Relaxed structures: amorphous Ti67Zr20Ta13 oxide

A learned potential made each cell by melting and quenching, and DFT then relaxed it at 0 K.

A cell of the glass, with its volume free (O68Ta4Ti22Zr7), relaxed in r2SCAN+rVV10:
101
Lattice="10.7545 0 0 0 10.7545 0 0 0 10.7545" pbc="T T T"
O 2.575 1.896 0.091
O 7.738 0.482 0.172
O 1.161 5.365 0.165
O 9.808 9.012 0.347
O 2.675 7.258 0.799
O 4.858 4.979 0.941
Ti 6.217 10.048 0.891
Ti 4.197 1.337 1.189
O 7.543 3.95 1.18
Ti 3.099 9.175 1.244
O 10.392 0.727 1.312
O 10.423 6.78 1.422
O 4.927 8.515 1.447
O 0.791 3.201 1.485
Ti 1.25 1.487 1.65
Ta 8.782 7.726 1.677
O 2.827 0.204 1.879
O 5.731 0.701 1.926
Ti 0.757 4.944 1.92
O 7.297 9.055 1.963
O 3.894 2.709 2.412
O 2.477 5.128 2.531
O 7.505 6.565 2.505
Ti 5.882 7.769 2.818
Ta 4.239 4.495 2.853
O 9.939 4.675 2.926
O 2.398 8.61 2.899
Ti 7.857 4.351 3.017
O 9.391 8.749 3.268
O 6.121 4.25 3.403
O 4.724 6.438 3.356
O 1.226 1.397 3.489
O 8.247 2.696 3.845
O 0.488 6.778 4.005
O 5.468 9.048 3.974
Ti 1.715 8.026 4.419
O 8.418 5.414 4.541
Ti 10.446 5.282 4.693
O 1.14 4.31 4.757
O 3.888 4.478 4.89
Ti 9.581 9.468 4.851
O 0.773 9.583 4.865
O 9.839 0.619 4.994
Ti 1.113 0.796 5.138
Ta 8.077 1.563 5.286
O 7.772 10.292 5.3
Ti 4.612 6.158 5.38
O 6.34 7.069 5.392
O 3.254 7.424 5.386
O 6.153 1.643 5.548
O 3.003 1.475 5.56
Zr 6.172 9.18 5.794
O 0.59 2.333 6.069
Ti 7.89 6.193 6.057
O 9.118 8.124 6.081
Zr 2.371 3.45 6.171
Ti 4.637 1.334 6.516
O 1.027 7.46 6.544
O 4.627 10.195 6.499
O 9.774 5.556 6.594
O 8.716 2.368 6.823
O 7.217 4.756 6.846
O 0.903 0.069 7.143
O 1.945 5.148 7.201
O 4.356 6.142 7.156
Ti 2.715 7.02 7.36
O 4.174 2.836 7.467
Ti 10.243 7.397 7.513
O 6.017 8.39 7.703
Zr 10.539 1.734 7.895
O 8.13 6.854 8.024
O 2.995 8.775 8.076
O 5.915 0.712 8.219
O 1.719 2.746 8.272
Zr 8.492 4.678 8.402
O 3.209 0.528 8.59
O 8.911 0.567 8.73
O 0.196 8.648 8.704
Zr 4.728 9.783 8.702
Ti 1.633 10.139 8.658
O 10.139 3.531 8.87
Zr 1.172 4.651 9.018
O 10.347 6.171 9.03
O 2.204 6.64 9.16
Ti 7.315 1.232 9.269
Ti 3.392 2.464 9.306
Ta 6.713 7.356 9.299
O 7.488 3.032 9.356
O 0.434 0.581 9.583
O 6.769 5.338 9.562
O 3.224 4.317 9.671
O 4.841 7.072 9.797
O 6.48 9.244 9.887
O 5.107 2.411 10.447
Zr 0.729 7.52 10.491
Ti 3.564 6.031 10.562
O 1.862 9.329 10.587
Ti 9.656 10.741 10.618
Ti 6.282 3.958 10.721
O 7.93 7.305 10.734
O 4.436 10.392 10.748

A cell of the glass, with its volume free (O66Ta4Ti22Zr6), relaxed in r2SCAN+rVV10:
98
Lattice="10.4486 0 0 0 10.4486 0 0 0 10.4486" pbc="T T T"
O 4.875 5.077 0.124
O 4.516 0.783 0.22
O 3.005 2.925 0.158
O 4.133 7.673 0.214
O 1.044 7.602 0.394
Ti 0.74 5.775 0.459
Ti 9.632 2.625 0.722
O 0.321 0.821 0.837
O 7.406 0.49 0.924
O 8.124 3.549 0.915
Ti 3.686 4.226 1.236
O 2.312 5.394 1.223
O 5.484 3.139 1.434
O 2.667 9.471 1.456
O 6.288 6.874 1.701
O 8.957 8.49 1.715
O 10.105 5.445 1.902
Ti 3.854 0.232 1.956
O 5.445 9.539 2.017
O 2.444 1.443 2.436
O 10.059 2.494 2.541
Ti 7.04 0.363 2.663
Ti 0.786 0.928 2.736
Ta 5.563 7.878 3.033
O 3.896 4.141 3.145
O 8.863 0.283 3.298
O 5.09 1.225 3.262
O 7.323 2.154 3.339
Ti 5.595 3.163 3.264
O 3.775 7.346 3.314
O 0.862 9.659 3.537
O 6.551 4.617 3.63
Ti 10.302 5.478 3.649
Zr 9.467 8.687 3.619
O 0.633 7.222 3.803
O 6.944 9.228 3.942
O 1.283 4.499 4.027
O 3.484 9.914 4.003
O 8.701 6.725 4.093
Ti 8.963 2.249 4.253
Zr 2.322 8.221 4.435
O 8.978 4.165 4.526
O 0.274 1.499 4.718
O 6.036 6.883 4.66
Ti 7.571 5.527 4.777
Ti 4.047 0.956 4.922
O 2.628 2.236 4.918
Zr 2.955 4.356 5.034
O 4.908 2.919 5.211
O 9.114 9.225 5.648
O 8.228 1.489 5.814
O 2.257 6.245 5.822
O 5.395 0.459 5.969
Zr 7.181 10.102 5.975
O 3.994 8.246 6.148
Ta 1.314 1.776 6.323
O 1.301 8.544 6.32
O 4.63 5.125 6.455
O 2.766 0.417 6.553
O 7.267 5.894 6.601
Ta 5.462 7.051 6.615
O 1.938 3.604 6.8
Ti 5.271 3.443 6.918
O 6.73 8.412 6.897
O 10.069 2.665 6.962
O 7.031 3.342 7.037
O 10.383 5.244 7.028
Ti 10.178 9.107 7.08
Ti 1.258 6.645 7.302
O 0.312 0.351 7.408
Ti 3.286 9.341 7.584
Ti 8.31 2.183 7.725
O 9.891 7.411 7.662
O 7.556 0.393 7.964
O 4.28 2.464 8.128
Zr 8.566 5.838 8.173
Ta 0.524 3.836 8.368
O 5.166 6.908 8.432
O 2.43 7.892 8.448
O 4.716 9.867 8.476
O 1.516 2.079 8.641
O 8.998 3.964 8.64
O 1.444 5.5 8.91
O 9.838 9.393 9.247
Ti 0.378 0.491 9.447
Ti 3.308 1.645 9.418
O 9.399 1.711 9.415
O 6.691 2.308 9.402
O 2.265 10.268 9.36
O 6.987 5.406 9.502
Zr 6.345 0.131 9.655
O 7.068 8.489 9.92
O 9.281 6.546 10.014
Ti 5.65 6.784 10.225
O 0.371 3.814 10.393
Ti 6.586 3.785 10.442
Ti 8.852 8.248 10.419
Ti 2.534 8.466 10.36

A cell of the glass, with its volume free (O68Ta4Ti22Zr7), relaxed in r2SCAN+rVV10:
101
Lattice="10.5951 0 0 0 10.5951 0 0 0 10.5951" pbc="T T T"
O 3.534 0.118 0.13
O 6.182 1.102 0.06
O 1.972 8.139 0.127
O 5.947 8.991 0.068
O 0.089 0.476 0.181
Ti 7.296 2.784 0.38
O 2.22 4.838 0.383
Ti 8.374 5.722 0.44
O 10.155 5.867 0.536
O 10.434 3.319 0.611
Ti 4.277 1.685 0.817
O 8.225 9.682 0.837
O 7.58 7.273 0.906
O 4.401 5.463 1.062
O 8.675 1.771 1.18
Ti 5.527 7.109 1.201
O 3.961 8.106 1.293
O 0.213 8.966 1.532
Ti 6.55 10.045 1.563
O 5.919 2.955 1.654
O 8.092 4.225 1.703
O 3.177 2.703 1.827
Ti 3.12 4.555 2.146
Zr 9.564 10.55 2.137
O 5.021 0.45 2.34
Zr 2.1 8.178 2.262
O 6.283 5.959 2.504
Ti 9.525 3.192 2.575
O 6.122 8.545 2.578
O 2.118 6.135 2.694
O 0.153 1.679 2.918
O 2.26 10.209 2.905
O 7.698 0.062 3.114
Ti 6.521 3.978 3.129
O 4.647 4.438 3.407
O 8.94 7.958 3.439
O 8.097 2.704 3.644
O 10.223 4.502 3.592
Ti 4.057 10.415 3.741
Zr 7.095 7.261 3.826
O 2.33 3.975 3.938
O 3.662 8.42 3.921
O 10.44 10.085 4.036
Ti 1.276 0.791 4.109
O 3.232 1.406 4.328
O 1.123 7.793 4.253
O 7.554 5.233 4.404
O 5.809 2.636 4.517
Zr 1.126 5.537 4.478
Ti 3.931 3.15 4.586
Zr 7.152 1.084 4.798
Ta 9.949 8.392 4.998
O 5.44 10.222 4.965
O 5.979 7.519 5.426
Ti 2.816 8.239 5.483
O 9.94 6.463 5.589
O 2.278 10.029 5.636
O 8.863 1.038 5.78
O 0.926 1.57 5.803
Ti 8.614 5.126 5.859
O 8.243 8.802 5.865
O 2.33 6.499 6.008
O 3.87 3.689 6.27
O 9.074 3.48 6.401
O 0.998 4.343 6.372
O 0.079 9.329 6.611
Ta 5.864 8.928 6.665
O 6.851 0.095 6.849
O 4.025 8.458 6.84
Ti 0.072 2.884 6.926
O 7.37 5.525 7.046
Ti 1.556 0.204 7.218
Zr 8.957 10.315 7.231
O 2.793 1.48 7.738
Ti 1.908 5.725 7.685
O 5.717 2.139 7.845
Ta 4.026 2.915 8.031
O 10.501 0.958 8.09
O 6.661 7.951 8.118
O 5.058 4.737 8.46
O 5.016 10.053 8.466
O 2.588 4.276 8.583
Ti 6.595 5.825 8.639
O 0.472 5.948 8.649
O 1.882 9.68 8.741
Ti 6.328 0.659 8.766
O 0.096 3.324 8.794
O 3.073 6.744 8.846
O 7.838 10.149 8.985
O 8.19 2.143 9.333
O 8.237 6.589 9.337
O 9.694 8.625 9.319
Ti 3.842 5.377 9.819
Ti 7.764 8.401 9.83
Ti 9.894 1.997 9.93
O 5.339 6.745 9.899
Zr 3.826 8.939 9.874
O 4.171 2.849 9.986
O 7.212 4.504 10.014
Ti 0.618 4.724 10.143
Ta 0.563 9.309 10.173

A cell of the glass, with its volume free (O68Ta4Ti22Zr7), relaxed in r2SCAN+rVV10:
101
Lattice="10.5645 0 0 0 10.5645 0 0 0 10.5645" pbc="T T T"
Ti 0.995 9.673 0.165
O 0.819 2.46 0.264
Ti 10.158 6.393 0.334
O 7.186 0.346 0.414
O 5.488 5.812 0.384
O 2.394 0.46 0.58
Ti 4.198 0.515 0.57
Ti 8.242 3.725 0.604
O 3.259 4.197 0.578
O 6.275 8.144 0.673
O 9.92 10.251 1.052
O 9.784 4.575 1.158
Zr 5.106 3.731 1.414
Ti 7.081 6.458 1.465
O 0.976 6.281 1.558
Ti 1.938 2.149 1.717
O 8.346 2.315 1.673
O 3.824 7.65 1.664
Ti 8.429 0.281 1.793
O 8.861 7.01 1.899
O 7.139 4.618 1.986
O 3.804 1.971 2.096
O 1.507 9.048 2.14
O 4.88 10.221 2.095
O 1.612 3.673 2.693
Ti 0.247 4.755 2.697
O 7.554 9.426 2.744
O 0.96 1.128 2.827
Ti 5.21 8.398 2.886
O 4.469 4.779 3.05
Zr 2.175 7.305 2.965
O 6.549 7.102 3.133
O 6.032 2.556 3.209
O 8.514 1.052 3.584
Ti 8.46 8.033 3.602
O 9.973 8.866 3.581
Zr 4.792 0.858 3.842
Ti 7.965 2.962 3.755
O 9.479 4.051 3.808
Ta 1.013 10.064 3.805
O 0.807 6.011 4.029
O 3.907 7.508 4.073
O 2.886 10.522 4.302
O 5.168 9.422 4.407
Ti 5.01 4.056 4.553
O 1.698 8.406 4.655
O 3.998 2.474 4.869
O 6.865 4.287 4.871
O 8.784 6.48 4.994
O 10.38 0.107 5.258
Ti 8.364 0.318 5.276
Ti 3.456 8.9 5.422
O 6.319 0.781 5.484
O 8.323 2.311 5.52
O 7.995 9.048 5.52
Ta 10.56 5.353 5.703
O 1.136 3.915 5.755
O 3.947 4.708 6.003
Ti 7.546 5.654 6.094
O 5.871 6.45 6.069
O 1.782 1.274 6.502
Zr 2.752 2.923 6.513
O 9.09 4.529 6.667
O 4.28 9.984 6.684
O 3.309 7.456 6.759
O 0.729 6.365 7.028
O 1.861 9.465 6.981
Ti 5.596 0.468 7.123
Ta 0.389 0.226 7.239
O 8.825 0.369 7.175
Ti 4.477 6.151 7.16
O 10.168 8.785 7.403
O 4.428 1.993 7.548
Zr 8.461 2.663 7.52
Ta 8.29 8.682 7.53
O 7.949 6.842 7.595
O 6.849 4.331 7.821
O 10.421 2.137 7.869
O 6.593 9.649 7.992
O 6.796 1.737 8.245
Zr 1.491 7.921 8.151
O 2.101 3.404 8.473
O 4.481 4.582 8.604
O 5.524 6.999 8.679
Ti 5.464 2.924 8.774
O 2.967 6.514 9.083
O 0.597 10.446 9.146
Ti 6.583 5.567 9.265
Ti 0.326 3.26 9.355
O 8.999 3.378 9.463
O 8.361 8.788 9.456
Ti 2.697 4.775 9.573
O 0.699 5.102 9.703
O 2.463 8.731 9.913
O 4.808 9.775 9.939
O 0.181 7.83 10.014
Ti 6.795 9.491 9.999
O 4.783 2.08 10.335
O 6.524 3.73 10.266
O 8.092 5.929 10.291
Zr 4.264 7.73 10.27

A cell of the glass, with its volume free (O66Ta4Ti22Zr6), relaxed in r2SCAN+rVV10:
98
Lattice="10.5529 0 0 0 10.5529 0 0 0 10.5529" pbc="T T T"
Ti 4.781 0.555 0.032
O 2.905 0.979 0.069
O 2.219 8.149 0.066
O 9.237 0.135 0.165
O 6.471 10.218 0.346
O 9.842 8.058 0.513
O 0.466 2.433 0.576
O 8.936 5.485 0.693
O 4.259 6.383 0.917
O 6.372 4.867 0.993
O 1.052 10.312 1.076
Zr 9.41 3.509 1.169
Ti 10.488 6.47 1.167
O 4.343 9.01 1.334
Ti 1.645 1.493 1.513
O 6.644 7.586 1.498
Ti 9.788 9.562 1.454
O 7.995 1.92 1.624
Ta 4.489 4.513 1.607
O 4.949 0.866 1.851
Ti 7.549 6.099 1.979
O 0.456 4.816 2.13
O 3.048 3.045 2.189
Zr 3.107 7.555 2.233
O 8.056 9.606 2.377
O 1.065 7.384 2.452
Zr 5.922 9.537 2.621
O 5.568 3.233 2.797
O 8.445 4.081 2.912
O 3.121 5.42 2.873
O 9.108 6.726 2.895
O 0.683 2.526 3.104
O 2.536 0.848 3.214
Ti 1.693 4.155 3.221
Ti 4.196 1.722 3.328
O 10.392 9.742 3.301
Ta 7.386 2.567 3.427
O 4.737 7.696 3.519
O 6.655 0.763 3.768
O 6.863 6.075 3.787
O 2.426 8.838 3.877
O 9.07 1.572 4.113
Ti 0.653 8.164 4.197
Zr 8.573 10.039 4.275
O 4.475 10.542 4.285
O 6.6 8.929 4.546
Ti 8.519 6.559 4.707
Ti 0.08 2.353 4.949
O 4.049 2.676 4.943
Ti 2.516 10.388 4.878
Ti 5.621 7.034 4.98
O 9.346 8.179 4.993
O 1.185 4.023 5.089
O 1.1 6.649 5.099
O 6.993 3.159 5.189
O 1.233 1.176 5.454
O 5.164 5.223 5.743
O 9.43 5.36 5.762
O 1.008 9.321 5.818
Ti 5.834 10.43 5.769
O 7.779 0.18 6.027
Ti 5.296 3.308 6.077
O 7.214 7.007 6.101
Ti 0.971 5.4 6.45
O 4.346 7.398 6.378
O 9.397 2.648 6.451
O 3.63 10.197 6.458
O 5.804 1.514 6.67
Ti 7.804 1.817 6.926
O 5.933 9.249 7.185
Ti 8.954 4.536 7.39
Ti 4.508 5.694 7.513
Ti 0.368 9.059 7.523
O 2.546 5.554 7.588
Ti 4.145 8.892 7.569
O 7.292 3.567 7.707
O 9.127 8.829 7.65
O 4.668 3.816 7.772
O 0.147 4.436 7.793
O 0.534 7.102 7.785
Ti 7.772 7.66 7.859
O 2.233 8.727 8.211
O 8.532 6.048 8.28
O 8.076 0.992 8.495
O 5.897 5.801 8.742
O 3.971 7.153 8.861
O 0.657 10.334 8.867
Ta 1.982 6.883 9.026
O 6.964 8.134 9.353
O 4.278 9.676 9.39
Zr 6.201 3.962 9.504
O 5.803 1.857 9.826
Ti 2.045 9.912 9.949
O 8.133 3.14 10.095
Ta 7.712 1.111 10.332
O 1.076 5.894 10.355
Zr 5.33 7.869 10.39
O 4.266 3.869 10.485

A cell of the glass, with its volume free (O69Ta6Ti21Zr6), relaxed in r2SCAN+rVV10:
102
Lattice="10.4565 0 0 0 10.4565 0 0 0 10.4565" pbc="T T T"
O 2.688 6.868 0.003
Ta 4.736 6.649 0.125
O 1.223 4.554 0.185
O 8.844 5.648 0.168
O 2.373 1.813 0.308
Zr 9.6 9.679 0.292
O 8.348 0.906 0.358
Ti 2.819 3.752 0.568
Ti 4.09 0.957 0.708
Ti 10.017 4.273 0.742
O 6.489 5.674 0.681
Ti 7.86 7.092 0.914
O 5.263 9.936 0.981
O 4.131 5.074 1.201
O 4.479 2.673 1.416
O 10.252 2.67 1.623
Ti 1.734 7.691 1.568
O 8.221 8.849 1.647
Ti 5.901 4.051 1.795
O 4.447 7.574 1.801
Ti 8.577 1.788 1.883
O 7.56 3.374 1.891
O 10.001 -0.001 2.231
O 0.013 7.642 2.258
O 10.148 4.975 2.538
O 3.921 0.645 2.613
O 2.476 3.69 2.65
O 2.33 9.142 2.582
O 2.206 6.369 2.674
O 8.081 6.478 2.661
O 7.483 0.758 2.976
O 5.752 5.522 3.112
Zr 4.715 9.227 3.092
Ti 3.568 2.316 3.272
Ti 3.909 6.073 3.307
O 1.663 1.532 3.393
Ta 8.425 9.653 3.438
O 6.603 8.757 3.532
Ti 1.193 10.311 3.531
O 5.243 3.234 3.626
Zr 0.626 3.429 3.681
Ta 9.901 6.525 3.782
O 9.464 2.279 4.086
O 4.581 7.479 4.303
Zr 6.793 6.824 4.382
O 8.669 7.96 4.474
O 10.068 10.066 4.568
O 0.557 5.235 4.812
O 3.223 5.405 4.918
O 0.764 7.637 4.953
O 4.816 10.179 4.995
O 8.477 5.601 5.077
O 3.752 2.111 5.153
O 2.121 10.111 5.256
O 7.694 0.13 5.443
O 7.297 2.978 5.455
O 1.382 2.962 5.596
Ta 5.403 3.258 5.56
Ti 8.876 1.682 5.69
O 6.027 5.173 5.737
Ta 1.844 6.287 6.01
Ti 3.692 0.343 6.2
Zr 0.414 9.35 6.393
Ti 8.034 4.526 6.534
O 6.427 7.442 6.722
O 10.137 0.867 6.776
O 5.515 1.742 6.845
O 9.327 3.298 6.858
Ti 6.652 0.218 6.952
O 4.249 3.982 7.023
O 3.458 7.03 6.969
Ti 2.192 3.275 7.089
Ti 5.072 6.2 7.114
O 9.084 8.562 7.072
O 1.595 5.013 7.327
O 1.068 7.586 7.426
O 4.817 9.965 7.549
O 7.911 1.314 7.741
O 3.147 1.661 7.748
O 1.818 9.96 7.829
O 6.766 3.758 7.911
O 8.144 5.811 8.008
Ti 7.956 7.759 8.067
O 0.967 2.593 8.402
Ti 9.541 1.977 8.467
O 7.028 9.511 8.482
Ti 5.144 2.912 8.646
O 5.388 5.779 8.848
Zr 2.276 8.235 8.918
Ti 1.898 1.023 9.042
O 4.327 8.019 9.131
O 0.004 0.605 9.397
O 3.624 3.685 9.416
Ti 7.448 4.615 9.531
Ta 5.378 9.583 9.491
O 5.277 1.208 9.596
O 8.96 3.391 9.65
O 8.784 8.03 9.784
O 3.275 10.154 9.858
O 6.119 3.512 10.193
O 6.319 7.911 10.368
O 0.987 8.75 10.446
